Relaxed crystal structures

HgPdF6 (R-3), relaxed in r2SCAN:
{"group": "R-3", "cell": {"a": 5.114, "c": 14.695}, "sites": [["Hg", "3a", 0, 0, 0], ["Pd", "3b", 0, 0, 0.5], ["F", "18f", -0.0244, 0.2912, 0.5764]]}

TlRhF6 (R-3), relaxed in r2SCAN:
{"group": "R-3", "cell": {"a": 5.08, "c": 14.521}, "sites": [["Tl", "3a", 0, 0, 0], ["Rh", "3b", 0, 0, 0.5], ["F", "18f", -0.0125, 0.308, 0.5795]]}

InIrF6 (R-3), relaxed in r2SCAN:
{"group": "R-3", "cell": {"a": 5.067, "c": 14.329}, "sites": [["In", "3a", 0, 0, 0], ["Ir", "3b", 0, 0, 0.5], ["F", "18f", 0.0056, 0.3232, 0.5825]]}

HgPtF6 (C2/m), relaxed in r2SCAN:
{"group": "C2/m", "cell": {"a": 7.748, "b": 6.149, "c": 5.335, "beta": 114.99}, "sites": [["Pt", "2a", 0, 0, 0], ["Hg", "2d", 0, 0.5, 0.5], ["F", "4i", 0.2634, 0, 0.0488], ["F", "8j", 0.086, 0.215, 0.2938]]}

HgPtF6 (R-3), no spin, relaxed in r2SCAN:
{"group": "R-3", "cell": {"a": 5.127, "c": 14.903}, "sites": [["Hg", "3a", 0, 0, 0], ["Pt", "3b", 0, 0, 0.5], ["F", "18f", 0.0147, 0.3742, 0.0899]]}

CuNbF6 (R-3), relaxed in B3LYP:
{"group": "R-3", "cell": {"a": 5.89, "c": 14.42}, "sites": [["Cu", "3a", 0, 0, 0], ["Nb", "3b", 0, 0, 0.5], ["F", "18f", 0.1395, 0.3057, 0.5764]]}

AgAuF6 (R-3), relaxed in r2SCAN:
{"group": "R-3", "cell": {"a": 5.678, "c": 14.524}, "sites": [["Ag", "3a", 0, 0, 0], ["Au", "3b", 0, 0, 0.5], ["F", "18f", 0.0738, 0.3103, 0.578]]}
